Relaxed structures from a DFT study of these cases:
- the reaction O-H* + Hf(NMe2)4 → O-Hf(NMe2)3* + HNMe2 (Hf(NMe2)4 = tetrakis(dimethylamido)hafnium) at a full inhibitor layer of acetic acid (bound by AcOH + OH* → C2H3O2* + H2O; 5.6 per nm²), less one molecule per cell, on Cu2O(100) with 5.6 bridging OH per nm² (a model of copper's native oxide)
- the reaction Hf(NMe2)4 → Hf(NMe2)3* + NMe2* (Hf(NMe2)4 = tetrakis(dimethylamido)hafnium) at a full inhibitor layer of acetic acid (bound by AcOH + OH* → C2H3O2* + H2O; 5.6 per nm²), less one molecule per cell, on Cu2O(100) with 5.6 bridging OH per nm² (a model of copper's native oxide)
- the reaction [C2H3O2]* + Hf(NMe2)4 → NMe2* + [C2H3O2]Hf(NMe2)3* (Hf(NMe2)4 = tetrakis(dimethylamido)hafnium) at a full inhibitor layer of acetic acid (bound by AcOH + OH* → C2H3O2* + H2O; 5.6 per nm²), less one molecule per cell, on Cu2O(100) with 5.6 bridging OH per nm² (a model of copper's native oxide)
- tetrakis(dimethylamido)hafnium adsorbed on a full inhibitor layer of acetic acid (bound by AcOH + OH* → C2H3O2* + H2O; 5.6 per nm²), less one molecule per cell, on Cu2O(100) with 5.6 bridging OH per nm² (a model of copper's native oxide)
- the reaction [C2H3O2]* + Hf(NMe2)4 → NMe2* + [C2H3O2]Hf(NMe2)3* (Hf(NMe2)4 = tetrakis(dimethylamido)hafnium) at a full inhibitor layer of acetic acid (bound by AcOH + OH* → C2H3O2* + H2O; 5.6 per nm²) on Cu2O(100) with 5.6 bridging OH per nm² (a model of copper's native oxide)
- tetrakis(dimethylamido)hafnium adsorbed on a full inhibitor layer of acetic acid (bound by AcOH + OH* → C2H3O2* + H2O; 5.6 per nm²) on Cu2O(100) with 5.6 bridging OH per nm² (a model of copper's native oxide)
- the reaction Hf(NMe2)4 → Hf(NMe2)3* + NMe2* (Hf(NMe2)4 = tetrakis(dimethylamido)hafnium) at a full inhibitor layer of acetic acid (bound by AcOH + OH* → C2H3O2* + H2O; 5.6 per nm²) on Cu2O(100) with 5.6 bridging OH per nm² (a model of copper's native oxide)

They can include metastable forms and reference structures, such as a clean host or a free molecule. Learned potentials proposed many of the starting structures, and made any amorphous part.

A slab (C22Cu64H54HfN4O47), relaxed in r2SCAN+rVV10 with the first 56 atoms held:
192
Lattice="11.9648 0 0 0 11.9648 0 0 0 30" pbc="T T F"
H 2.984 0.804 6.008
H 8.967 0.816 6.012
H 5.975 3.802 6.002
H 11.955 3.81 6.005
H 2.991 6.791 6.003
H 8.97 6.787 6
H 5.982 9.79 6.003
H 11.963 9.783 6.015
O 5.976 2.989 6.521
O 11.957 2.994 6.521
O 2.989 5.976 6.522
O 8.971 5.975 6.521
O 5.98 8.975 6.521
O 11.962 8.967 6.53
O 2.984 11.954 6.526
O 8.966 11.963 6.525
Cu 1.565 0.014 7.71
Cu 4.402 0.014 7.711
Cu 7.549 0.019 7.712
Cu 10.384 0.017 7.71
Cu 1.411 3.013 7.706
Cu 4.558 3.011 7.706
Cu 7.394 3.013 7.707
Cu 10.54 3.014 7.707
Cu 1.57 6.001 7.707
Cu 4.406 5.999 7.709
Cu 7.552 5.999 7.706
Cu 10.388 6.001 7.708
Cu 1.416 8.988 7.714
Cu 4.563 8.997 7.707
Cu 7.397 8.995 7.708
Cu 10.542 8.988 7.713
O 5.975 0.001 8.656
O 2.984 2.989 8.651
O 8.967 2.991 8.653
O 5.98 5.982 8.652
O 11.962 5.983 8.652
O 2.992 8.972 8.655
O 8.968 8.971 8.656
O 11.957 11.963 8.655
Cu 2.983 1.487 9.713
Cu 5.978 1.505 9.71
Cu 8.969 1.488 9.714
Cu 11.959 1.503 9.708
Cu 2.985 4.491 9.708
Cu 5.98 4.481 9.716
Cu 8.97 4.493 9.71
Cu 11.96 4.482 9.714
Cu 2.989 7.469 9.715
Cu 5.978 7.486 9.708
Cu 8.969 7.469 9.718
Cu 11.961 7.485 9.71
Cu 2.986 10.476 9.71
Cu 5.977 10.463 9.717
Cu 8.969 10.476 9.71
Cu 11.958 10.46 9.715
O 6.006 2.995 10.78
O 11.833 2.991 10.78
O 2.944 5.974 10.783
O 8.957 5.975 10.789
O 0.131 8.972 10.79
O 5.997 8.976 10.796
O 3.08 11.956 10.788
O 8.861 11.961 10.791
Cu 1.386 2.913 11.809
Cu 4.459 2.914 11.77
Cu 10.568 8.991 11.801
Cu 1.576 11.939 11.839
Cu 7.444 2.939 11.923
Cu 10.387 2.939 11.929
Cu 1.452 5.918 11.871
Cu 4.444 5.979 11.851
Cu 7.455 5.981 11.851
Cu 10.429 5.961 11.884
Cu 1.625 8.94 11.882
Cu 7.487 9.014 11.881
Cu 10.348 11.949 11.865
Cu 4.488 0.034 11.978
Cu 7.457 0.066 11.983
Cu 4.608 8.937 12
O 11.949 0.056 12.756
O 2.929 2.706 12.765
O 9.063 8.993 12.818
O 11.916 5.933 12.944
O 5.95 6.145 12.882
O 5.972 0.166 13.041
O 8.907 2.779 13.015
O 3.083 8.845 12.994
Cu 3.101 4.362 13.601
Cu 6.083 10.285 13.647
Cu 2.922 10.727 13.579
Cu 8.861 10.757 13.636
Cu 9.025 7.415 13.733
Cu 0.15 10.472 13.715
Cu 0.072 1.54 13.838
Cu 0.013 4.279 13.759
Cu 5.786 4.578 13.838
Cu 2.849 7.233 13.826
Cu 6.282 7.747 13.844
Cu 8.694 4.396 13.883
Cu 2.909 1.322 14.03
Cu 5.711 1.727 13.961
Cu 0.17 7.429 14.009
Cu 9.26 1.288 14.079
O 2.937 5.725 14.918
O 8.73 5.982 14.894
O 0.254 9.047 14.933
O 5.368 3.207 14.957
O 0.192 2.928 15.075
O 3.126 10.551 15.503
O 6.793 8.195 15.601
O 6.108 10.319 15.6
O 9.187 10.471 15.55
O 9.742 0.656 15.765
O 2.803 0.778 15.809
H 5.757 3.238 15.945
C 2.079 5.312 15.854
O 10.317 3.819 15.967
O 0.952 5.771 15.966
C 11.285 3.088 16.08
C 8.466 6.067 16.173
C 6.544 9.3 16.183
C 0.419 9.527 16.164
C 9.567 11.454 16.234
C 2.993 11.561 16.236
H 7.28 1.505 16.292
H 2.264 3.256 16.383
H 9.38 7.975 16.446
O 0.307 10.724 16.366
H 8.211 2.992 16.539
H 4.878 6.309 16.48
C 2.623 4.226 16.737
H 3.71 4.206 16.707
O 7.605 5.336 16.675
C 9.323 7.006 16.949
C 7.495 2.316 17.008
H 10.325 6.565 16.956
H 5.132 1.27 17.052
H 0.283 1.484 17.127
H 0.269 7.601 17.117
H 1.859 8.323 17.1
H 4.603 7.888 17.222
C 0.794 8.545 17.224
C 11.659 2.376 17.34
N 6.264 3.01 17.376
C 4.521 6.803 17.387
H 3.444 6.594 17.495
C 6.821 9.353 17.657
C 9.782 11.281 17.711
C 3.105 11.38 17.722
C 5.31 2.01 17.844
H 2.263 4.371 17.756
H 7.888 9.534 17.782
H 7.986 1.843 17.875
H 10.76 2.131 17.898
H 0.297 3.061 17.944
H 8.957 7.106 17.969
H 9.933 10.232 17.957
H 2.674 10.428 18.021
H 4.167 11.366 17.976
H 10.642 11.857 18.037
H 4.349 2.462 18.093
H 6.591 8.394 18.123
H 6.274 10.169 18.124
H 9.484 4.04 18.243
H 0.633 8.982 18.206
H 8.895 11.649 18.232
H 2.631 0.237 18.254
Hf 6.556 4.774 18.613
N 5.251 6.368 18.554
H 5.67 1.476 18.736
H 10.373 5.261 19.149
C 9.56 4.519 19.222
N 8.307 5.126 19.604
C 4.765 7.058 19.732
H 4.929 8.144 19.665
H 3.715 4.477 19.755
H 3.681 6.909 19.864
H 9.89 3.761 19.953
N 5.675 3.944 20.285
H 3.864 2.849 20.445
C 4.247 3.882 20.502
H 5.258 6.69 20.633
H 9.136 6.681 20.773
C 8.421 5.846 20.85
H 7.439 3.186 21.132
H 7.455 6.257 21.151
H 6.04 2.103 21.27
C 6.359 3.158 21.289
H 3.97 4.266 21.497
H 8.774 5.197 21.668
H 6.153 3.529 22.306

A slab (C22Cu64H54HfN4O47), relaxed in r2SCAN+rVV10 with the first 56 atoms held:
192
Lattice="11.9648 0 0 0 11.9648 0 0 0 30" pbc="T T F"
H 2.984 0.804 6.008
H 8.967 0.816 6.012
H 5.975 3.802 6.002
H 11.955 3.81 6.005
H 2.991 6.791 6.003
H 8.97 6.787 6
H 5.982 9.79 6.003
H 11.963 9.783 6.015
O 5.976 2.989 6.521
O 11.957 2.994 6.521
O 2.989 5.976 6.522
O 8.971 5.975 6.521
O 5.98 8.975 6.521
O 11.962 8.967 6.53
O 2.984 11.954 6.526
O 8.966 11.963 6.525
Cu 1.565 0.014 7.71
Cu 4.402 0.014 7.711
Cu 7.549 0.019 7.712
Cu 10.384 0.017 7.71
Cu 1.411 3.013 7.706
Cu 4.558 3.011 7.706
Cu 7.394 3.013 7.707
Cu 10.54 3.014 7.707
Cu 1.57 6.001 7.707
Cu 4.406 5.999 7.709
Cu 7.552 5.999 7.706
Cu 10.388 6.001 7.708
Cu 1.416 8.988 7.714
Cu 4.563 8.997 7.707
Cu 7.397 8.995 7.708
Cu 10.542 8.988 7.713
O 5.975 0.001 8.656
O 2.984 2.989 8.651
O 8.967 2.991 8.653
O 5.98 5.982 8.652
O 11.962 5.983 8.652
O 2.992 8.972 8.655
O 8.968 8.971 8.656
O 11.957 11.963 8.655
Cu 2.983 1.487 9.713
Cu 5.978 1.505 9.71
Cu 8.969 1.488 9.714
Cu 11.959 1.503 9.708
Cu 2.985 4.491 9.708
Cu 5.98 4.481 9.716
Cu 8.97 4.493 9.71
Cu 11.96 4.482 9.714
Cu 2.989 7.469 9.715
Cu 5.978 7.486 9.708
Cu 8.969 7.469 9.718
Cu 11.961 7.485 9.71
Cu 2.986 10.476 9.71
Cu 5.977 10.463 9.717
Cu 8.969 10.476 9.71
Cu 11.958 10.46 9.715
O 8.884 0.001 10.78
O 0.002 2.994 10.792
O 6.072 2.993 10.783
O 2.961 5.972 10.788
O 9.026 5.971 10.793
O 0.03 8.971 10.796
O 5.866 8.972 10.804
O 2.998 11.96 10.782
Cu 1.512 2.89 11.839
Cu 4.57 2.884 11.823
Cu 4.472 5.969 11.834
Cu 7.422 8.932 11.767
Cu 10.444 8.963 11.781
Cu 1.482 11.958 11.806
Cu 10.35 0.053 11.875
Cu 7.559 2.959 11.87
Cu 10.503 2.961 11.907
Cu 1.488 5.928 11.886
Cu 10.479 5.905 11.927
Cu 7.522 6.001 11.851
Cu 4.414 8.946 11.945
Cu 1.491 8.953 11.912
Cu 4.414 11.896 11.947
Cu 7.447 11.915 11.926
O 11.925 0.131 12.813
O 3.052 2.666 12.825
O 8.923 8.954 12.787
O 5.99 6.049 12.86
O 9.02 2.843 12.967
O 0.022 5.894 12.994
O 2.934 8.986 13.029
O 5.938 11.887 12.969
Cu 9.015 10.763 13.562
Cu 3.007 4.282 13.69
Cu 8.974 7.388 13.713
Cu 2.824 10.842 13.656
Cu 0.207 1.646 13.819
Cu 6.061 4.477 13.809
Cu 11.608 10.576 13.783
Cu 6.023 1.529 13.869
Cu 0.025 4.3 13.911
Cu 2.934 7.368 13.871
Cu 11.832 7.505 13.863
Cu 8.772 1.307 14.027
Cu 9.114 4.403 14.013
Cu 5.689 7.405 14.079
Cu 3.028 1.393 14.18
Cu 5.3 10.833 14.32
O 2.927 5.756 14.812
O 11.532 9.052 14.85
O 6.021 3.026 14.939
O 8.986 6.031 14.995
O 0.139 2.928 15.196
O 8.037 10.506 15.25
O 1.906 10.859 15.388
H 6.741 3.016 15.587
O 9.927 3.125 15.718
O 8.448 0.674 15.758
O 5.567 8.069 15.782
O 2.896 0.819 15.942
C 11.017 2.628 15.94
O 4.797 10.172 15.953
H 9.124 8.366 16.097
C 8.088 11.463 16.069
C 2.901 5.695 16.156
C 11.447 9.275 16.169
C 2.3 11.701 16.24
H 2.093 3.728 16.328
C 8.879 6.233 16.292
H 3.855 3.794 16.358
C 5.116 9.048 16.439
H 11.1 0.635 16.645
H 11.531 7.188 16.646
H 7.554 7.82 16.619
O 11.038 10.34 16.587
C 2.947 4.3 16.701
H 5.987 5.053 16.703
C 8.626 7.634 16.732
O 2.837 6.708 16.815
C 11.264 1.646 17.034
H 1.031 8.084 16.973
C 11.904 8.142 17.023
H 11.415 4.872 17.135
O 8.956 5.291 17.077
H 0.324 1.717 17.394
H 5.975 2.584 17.466
C 7.667 11.247 17.491
H 6.634 11.589 17.595
C 2.056 11.404 17.688
H 10.549 1.813 17.838
H 2.928 4.321 17.786
C 6.062 5.245 17.795
H 8.904 7.757 17.778
H 7.722 10.194 17.757
H 0.99 11.236 17.844
H 6.517 6.231 17.912
C 4.959 8.855 17.916
H 2.566 10.472 17.933
C 11.834 4.855 18.145
H 4.139 8.152 18.083
H 11.588 8.282 18.054
H 5.029 5.332 18.167
H 0.595 5.682 18.223
H 8.286 11.846 18.158
H 2.42 0.241 18.326
H 0.461 3.929 18.251
H 5.859 8.392 18.324
H 4.763 9.799 18.419
C 6.157 2.965 18.487
N 6.814 4.248 18.511
H 6.759 2.223 19.014
H 5.165 3.004 18.971
N 10.799 4.946 19.136
Hf 8.705 4.788 19.255
H 10.61 2.402 20.101
H 10.037 7.426 20.116
N 8.149 6.51 20.22
H 8.675 8.56 20.226
C 11.407 5.056 20.452
H 0.057 5.966 20.539
H 6.145 5.954 20.514
H 9.396 1.187 20.558
N 8.729 3.198 20.565
C 9.057 7.583 20.571
H 6.435 7.705 20.552
H 0.102 4.202 20.678
C 9.762 2.209 20.761
C 6.852 6.724 20.831
H 10.646 5.092 21.239
H 6.836 3.708 21.324
H 7.19 1.976 21.37
C 7.633 2.979 21.487
H 9.199 7.669 21.66
H 10.137 2.205 21.797
H 6.907 6.707 21.93
H 7.962 3.063 22.534

A slab (C22Cu64H54HfN4O47), relaxed in r2SCAN+rVV10 with the first 56 atoms held:
192
Lattice="11.9648 0 0 0 11.9648 0 0 0 30" pbc="T T F"
H 2.984 0.804 6.008
H 8.967 0.816 6.012
H 5.975 3.802 6.002
H 11.955 3.81 6.005
H 2.991 6.791 6.003
H 8.97 6.787 6
H 5.982 9.79 6.003
H 11.963 9.783 6.015
O 5.976 2.989 6.521
O 11.957 2.994 6.521
O 2.989 5.976 6.522
O 8.971 5.975 6.521
O 5.98 8.975 6.521
O 11.962 8.967 6.53
O 2.984 11.954 6.526
O 8.966 11.963 6.525
Cu 1.565 0.014 7.71
Cu 4.402 0.014 7.711
Cu 7.549 0.019 7.712
Cu 10.384 0.017 7.71
Cu 1.411 3.013 7.706
Cu 4.558 3.011 7.706
Cu 7.394 3.013 7.707
Cu 10.54 3.014 7.707
Cu 1.57 6.001 7.707
Cu 4.406 5.999 7.709
Cu 7.552 5.999 7.706
Cu 10.388 6.001 7.708
Cu 1.416 8.988 7.714
Cu 4.563 8.997 7.707
Cu 7.397 8.995 7.708
Cu 10.542 8.988 7.713
O 5.975 0.001 8.656
O 2.984 2.989 8.651
O 8.967 2.991 8.653
O 5.98 5.982 8.652
O 11.962 5.983 8.652
O 2.992 8.972 8.655
O 8.968 8.971 8.656
O 11.957 11.963 8.655
Cu 2.983 1.487 9.713
Cu 5.978 1.505 9.71
Cu 8.969 1.488 9.714
Cu 11.959 1.503 9.708
Cu 2.985 4.491 9.708
Cu 5.98 4.481 9.716
Cu 8.97 4.493 9.71
Cu 11.96 4.482 9.714
Cu 2.989 7.469 9.715
Cu 5.978 7.486 9.708
Cu 8.969 7.469 9.718
Cu 11.961 7.485 9.71
Cu 2.986 10.476 9.71
Cu 5.977 10.463 9.717
Cu 8.969 10.476 9.71
Cu 11.958 10.46 9.715
O 6.046 2.997 10.777
O 11.833 2.993 10.785
O 2.974 5.976 10.788
O 8.939 5.972 10.794
O 0.038 8.968 10.785
O 6.036 8.978 10.801
O 3.024 11.955 10.804
O 8.908 11.963 10.789
Cu 4.487 2.918 11.735
Cu 1.495 0.012 11.809
Cu 1.399 2.929 11.8
Cu 1.468 5.94 11.849
Cu 4.527 9.002 11.837
Cu 4.466 0.003 11.943
Cu 10.37 0.022 11.89
Cu 7.477 2.93 11.923
Cu 10.426 5.957 11.869
Cu 4.469 6.12 11.855
Cu 7.455 6.081 11.878
Cu 1.516 9.044 11.871
Cu 7.541 9.003 11.86
Cu 10.516 9.021 11.854
Cu 7.496 0.047 11.959
Cu 10.398 2.94 11.951
O 2.965 2.804 12.741
O 11.943 0.067 12.828
O 11.93 5.933 12.912
O 5.955 6.318 12.919
O 3.038 9.021 12.901
O 9.037 9.076 12.906
O 5.974 0.202 12.966
O 8.918 2.774 13.044
Cu 3.174 4.476 13.536
Cu 9.129 7.452 13.739
Cu 11.956 10.431 13.719
Cu 8.889 10.866 13.702
Cu 0.029 4.294 13.756
Cu 8.745 4.428 13.847
Cu 5.859 4.71 13.825
Cu 2.859 7.39 13.753
Cu 0.124 1.583 13.86
Cu 5.756 1.785 13.9
Cu 0.159 7.422 13.994
Cu 6.453 7.725 14.027
Cu 2.919 1.513 14.066
Cu 9.337 1.349 14.169
Cu 3.429 10.247 14.2
Cu 6.331 11.132 14.412
O 3.009 5.87 14.827
O 5.516 3.284 14.899
O 8.898 5.987 14.885
O 0.209 9.02 14.959
O 0.281 2.979 15.096
O 9.45 10.493 15.566
O 7.032 8.349 15.671
O 9.879 0.703 15.834
O 2.698 0.947 15.807
C 2.173 5.436 15.774
H 5.913 3.293 15.879
O 1.041 5.877 15.909
O 3.616 10.866 15.911
C 11.417 3.131 16.135
O 10.44 3.854 16.067
C 0.565 9.553 16.119
O 6.569 10.504 16.102
H 7.423 1.535 16.231
C 8.669 6.05 16.17
H 2.34 3.39 16.339
O 0.55 10.767 16.255
C 9.787 11.476 16.268
H 5.09 6.383 16.4
C 6.913 9.341 16.445
C 3.108 11.898 16.435
H 9.677 7.899 16.484
H 8.38 2.991 16.561
H 3.827 4.312 16.566
C 2.744 4.357 16.649
O 7.763 5.375 16.672
H 10.591 6.434 16.87
C 9.608 6.91 16.945
H 5.261 1.303 16.966
C 7.63 2.319 16.98
H 0.468 1.533 17.136
H 2.084 8.441 17.054
H 0.513 7.665 17.165
H 4.86 7.947 17.199
C 1.014 8.627 17.203
N 6.405 3.031 17.322
H 3.62 6.708 17.346
C 4.71 6.861 17.308
C 11.845 2.417 17.378
H 2.439 4.538 17.681
C 10.046 11.273 17.734
H 8.076 1.802 17.847
C 5.417 2.053 17.756
C 7.219 9.127 17.898
H 10.254 10.227 17.945
C 2.974 11.892 17.93
H 10.969 2.163 17.967
H 4.458 2.531 17.957
H 0.5 3.102 17.964
H 9.299 6.973 17.985
H 8.297 9.222 18.034
H 10.881 11.885 18.061
H 6.927 8.123 18.21
H 0.886 9.108 18.17
H 2.089 11.3 18.171
H 2.844 0.933 18.319
H 9.152 11.579 18.283
H 9.58 3.932 18.384
H 3.844 11.414 18.379
N 5.345 6.341 18.496
H 6.731 9.89 18.5
Hf 6.685 4.777 18.577
H 5.726 1.517 18.667
H 10.489 5.194 19.208
C 9.646 4.492 19.321
H 3.831 4.361 19.63
N 8.405 5.174 19.601
H 3.716 6.896 19.723
C 4.811 7.003 19.669
H 5.023 8.084 19.656
H 9.922 3.79 20.126
N 5.794 3.936 20.242
H 4.028 2.764 20.381
C 4.363 3.815 20.413
H 5.231 6.578 20.582
H 9.259 6.787 20.669
C 8.495 6 20.781
H 7.54 6.49 20.986
H 7.558 3.308 21.186
H 6.217 2.153 21.308
C 6.476 3.224 21.301
H 4.036 4.221 21.384
H 8.768 5.416 21.674
H 6.206 3.618 22.294

A slab (C14Cu64H30O47), relaxed in r2SCAN+rVV10 with the first 56 atoms held:
155
Lattice="11.9648 0 0 0 11.9648 0 0 0 25" pbc="T T F"
H 2.984 0.804 6.008
H 8.967 0.816 6.012
H 5.975 3.802 6.002
H 11.955 3.81 6.005
H 2.991 6.791 6.003
H 8.97 6.787 6
H 5.982 9.79 6.003
H 11.963 9.783 6.015
O 5.976 2.989 6.521
O 11.957 2.994 6.521
O 2.989 5.976 6.522
O 8.971 5.975 6.521
O 5.98 8.975 6.521
O 11.962 8.967 6.53
O 2.984 11.954 6.526
O 8.966 11.963 6.525
Cu 1.565 0.014 7.71
Cu 4.402 0.014 7.711
Cu 7.549 0.019 7.712
Cu 10.384 0.017 7.71
Cu 1.411 3.013 7.706
Cu 4.558 3.011 7.706
Cu 7.394 3.013 7.707
Cu 10.54 3.014 7.707
Cu 1.57 6.001 7.707
Cu 4.406 5.999 7.708
Cu 7.552 5.999 7.706
Cu 10.388 6.001 7.708
Cu 1.416 8.988 7.714
Cu 4.563 8.997 7.707
Cu 7.397 8.995 7.708
Cu 10.542 8.988 7.713
O 5.975 0.001 8.656
O 2.984 2.989 8.651
O 8.967 2.991 8.653
O 5.98 5.982 8.652
O 11.962 5.983 8.652
O 2.992 8.972 8.655
O 8.968 8.971 8.656
O 11.957 11.963 8.655
Cu 2.983 1.487 9.713
Cu 5.978 1.505 9.71
Cu 8.969 1.488 9.714
Cu 11.959 1.503 9.708
Cu 2.985 4.491 9.708
Cu 5.98 4.481 9.716
Cu 8.97 4.493 9.71
Cu 11.96 4.482 9.714
Cu 2.989 7.469 9.715
Cu 5.978 7.486 9.708
Cu 8.969 7.469 9.718
Cu 11.961 7.485 9.71
Cu 2.986 10.476 9.71
Cu 5.977 10.463 9.717
Cu 8.969 10.476 9.71
Cu 11.958 10.46 9.715
O 0.07 2.994 10.786
O 5.952 2.993 10.786
O 2.959 5.971 10.776
O 8.999 5.972 10.786
O 5.945 8.973 10.809
O 11.925 8.973 10.804
O 3.007 11.961 10.79
O 8.966 11.961 10.788
Cu 7.474 2.906 11.81
Cu 10.531 2.926 11.824
Cu 4.455 5.969 11.828
Cu 7.491 5.953 11.832
Cu 1.525 2.874 11.897
Cu 4.487 2.879 11.886
Cu 1.495 5.978 11.87
Cu 10.48 5.95 11.871
Cu 7.44 8.909 11.872
Cu 1.465 8.953 11.864
Cu 4.454 8.963 11.892
Cu 10.408 8.954 11.856
Cu 4.458 11.931 11.925
Cu 7.515 11.919 11.911
Cu 1.522 11.953 11.866
Cu 10.42 11.963 11.912
O 9.005 2.726 12.807
O 5.966 5.995 12.846
O 5.998 0.009 12.936
O 0.011 0.069 12.903
O 0.012 6.004 12.938
O 8.921 8.912 12.931
O 2.948 8.97 12.928
O 3.008 2.664 12.957
Cu 9.023 10.748 13.615
Cu 2.962 10.806 13.618
Cu 8.983 4.335 13.698
Cu 3.021 4.304 13.781
Cu 5.991 4.414 13.788
Cu 8.964 7.333 13.847
Cu 3.001 7.389 13.824
Cu 6.077 1.571 13.912
Cu 11.932 4.445 13.883
Cu 11.78 7.552 13.892
Cu 11.612 10.541 13.894
Cu 9.073 1.333 14.044
Cu 11.95 1.533 13.989
Cu 6.081 7.416 14.02
Cu 3.054 1.334 14.249
Cu 5.47 10.797 14.235
O 3.026 5.828 14.844
O 8.989 5.782 14.887
O 6.04 3.035 15.012
O 11.495 9.031 14.964
O 11.941 3.019 15.072
O 2.101 10.676 15.376
O 8.257 10.695 15.411
H 6.839 3.19 15.549
O 6.26 8.129 15.698
O 9.037 0.784 15.82
O 5.087 10.04 15.858
O 2.997 0.668 15.98
C 8.563 5.498 16.12
C 3.249 5.887 16.166
C 2.481 11.499 16.249
C 8.548 11.636 16.194
C 11.56 9.182 16.297
C 11.716 3.275 16.373
O 8.118 4.396 16.387
C 5.665 9.029 16.353
H 4.258 4.029 16.452
H 2.507 3.929 16.591
H 11.738 7.054 16.623
O 11.515 4.411 16.744
O 3.342 6.957 16.729
H 8.769 7.571 16.683
C 3.373 4.55 16.832
O 11.223 10.224 16.818
H 11.164 1.272 16.882
H 1.234 7.995 16.873
C 0.149 7.998 17.023
C 8.745 6.58 17.136
H 0.871 1.706 17.238
C 11.806 2.072 17.258
H 9.697 6.386 17.636
C 2.309 11.133 17.691
C 8.264 11.467 17.655
C 5.636 8.878 17.844
H 2.717 10.134 17.847
H 7.187 11.58 17.804
H 3.45 4.677 17.909
H 7.95 6.517 17.875
H 1.24 11.084 17.912
H 8.553 10.467 17.97
H 4.95 8.063 18.082
H 11.903 8.072 18.087
H 8.784 0.255 18.242
H 6.628 8.603 18.202
H 11.528 2.337 18.274
H 5.3 9.794 18.324
H 2.798 11.853 18.342

A slab (C14Cu64H30O47), relaxed in r2SCAN+rVV10 with the first 56 atoms held:
155
Lattice="11.9648 0 0 0 11.9648 0 0 0 25" pbc="T T F"
H 2.984 0.804 6.008
H 8.967 0.816 6.012
H 5.975 3.802 6.002
H 11.955 3.81 6.005
H 2.991 6.791 6.003
H 8.97 6.787 6
H 5.982 9.79 6.003
H 11.963 9.783 6.015
O 5.976 2.989 6.521
O 11.957 2.994 6.521
O 2.989 5.976 6.522
O 8.971 5.975 6.521
O 5.98 8.975 6.521
O 11.962 8.967 6.53
O 2.984 11.954 6.526
O 8.966 11.963 6.525
Cu 1.565 0.014 7.71
Cu 4.402 0.014 7.711
Cu 7.549 0.019 7.712
Cu 10.384 0.017 7.71
Cu 1.411 3.013 7.706
Cu 4.558 3.011 7.706
Cu 7.394 3.013 7.707
Cu 10.54 3.014 7.707
Cu 1.57 6.001 7.707
Cu 4.406 5.999 7.708
Cu 7.552 5.999 7.706
Cu 10.388 6.001 7.708
Cu 1.416 8.988 7.714
Cu 4.563 8.997 7.707
Cu 7.397 8.995 7.708
Cu 10.542 8.988 7.713
O 5.975 0.001 8.656
O 2.984 2.989 8.651
O 8.967 2.991 8.653
O 5.98 5.982 8.652
O 11.962 5.983 8.652
O 2.992 8.972 8.655
O 8.968 8.971 8.656
O 11.957 11.963 8.655
Cu 2.983 1.487 9.713
Cu 5.978 1.505 9.71
Cu 8.969 1.488 9.714
Cu 11.959 1.503 9.708
Cu 2.985 4.491 9.708
Cu 5.98 4.481 9.716
Cu 8.97 4.493 9.71
Cu 11.96 4.482 9.714
Cu 2.989 7.469 9.715
Cu 5.978 7.486 9.708
Cu 8.969 7.469 9.718
Cu 11.961 7.485 9.71
Cu 2.986 10.476 9.71
Cu 5.977 10.463 9.717
Cu 8.969 10.476 9.71
Cu 11.958 10.46 9.715
O 5.996 2.993 10.782
O 11.945 2.995 10.788
O 2.953 5.975 10.781
O 9.021 5.973 10.781
O 0 8.973 10.804
O 5.995 8.972 10.809
O 2.952 11.961 10.797
O 8.956 11.958 10.786
Cu 1.474 2.943 11.844
Cu 4.499 2.911 11.841
Cu 4.468 5.974 11.809
Cu 7.512 5.951 11.814
Cu 7.487 2.901 11.852
Cu 10.466 2.893 11.867
Cu 1.481 5.987 11.87
Cu 10.478 5.988 11.891
Cu 7.473 8.948 11.907
Cu 10.465 8.944 11.871
Cu 1.508 9.037 11.862
Cu 4.499 8.998 11.876
Cu 4.419 11.946 11.895
Cu 7.494 11.955 11.898
Cu 10.408 11.956 11.902
Cu 1.521 0.031 11.956
O 5.992 5.996 12.82
O 5.949 0.096 12.888
O 11.919 0.115 12.93
O 8.975 2.678 12.907
O 2.985 2.777 12.864
O 8.981 8.929 12.938
O 3.005 9.128 12.918
O 0.005 6.042 12.956
Cu 8.917 10.775 13.602
Cu 8.958 4.336 13.714
Cu 3.019 4.4 13.723
Cu 5.933 4.431 13.787
Cu 2.945 7.513 13.794
Cu 2.96 10.829 13.816
Cu 6.003 1.639 13.898
Cu 11.779 4.493 13.901
Cu 8.905 7.363 13.851
Cu 5.768 7.483 13.9
Cu 0.14 7.584 13.93
Cu 0.228 10.572 13.916
Cu 11.756 1.563 14.031
Cu 8.822 1.301 14.161
Cu 2.561 1.522 14.152
Cu 6.357 10.851 14.195
O 2.974 5.922 14.784
O 8.859 5.814 14.877
O 5.912 3.073 15.038
O 0.271 9.079 15.007
O 11.625 3.07 15.084
O 5.361 8.195 15.543
O 9.447 10.559 15.472
H 6.704 3.199 15.59
O 3.333 11.039 15.682
O 8.711 0.658 15.908
O 2.214 0.997 15.897
O 6.471 10.116 15.87
C 8.382 5.522 16.084
C 2.929 5.96 16.128
C 5.762 9.146 16.267
C 0.099 9.275 16.322
C 9.099 11.466 16.269
C 11.497 3.375 16.386
H 2.371 3.923 16.444
O 8.091 4.376 16.378
C 2.763 11.921 16.379
H 4.103 4.211 16.49
H 11.08 7.371 16.514
H 8.367 7.636 16.563
O 11.534 4.535 16.742
O 2.746 7.004 16.711
C 3.135 4.627 16.784
O 0.261 10.378 16.803
H 11.782 1.314 16.941
C 8.263 6.665 17.047
C 11.698 8.052 17.1
H 10.193 2.01 17.29
C 11.269 2.209 17.293
H 0.653 7.517 17.35
H 7.304 6.589 17.557
C 5.397 9.095 17.72
C 9.164 11.182 17.74
H 9.05 6.55 17.795
H 4.455 8.562 17.838
H 3.076 4.732 17.864
H 8.686 10.222 17.934
C 2.766 11.776 17.87
H 11.193 8.341 18.019
H 10.216 11.093 18.02
H 5.343 10.1 18.131
H 2.787 10.725 18.145
H 8.683 0.002 18.317
H 1.891 0.296 18.295
H 3.662 0.302 18.257
H 11.581 2.466 18.302
H 6.174 8.547 18.259
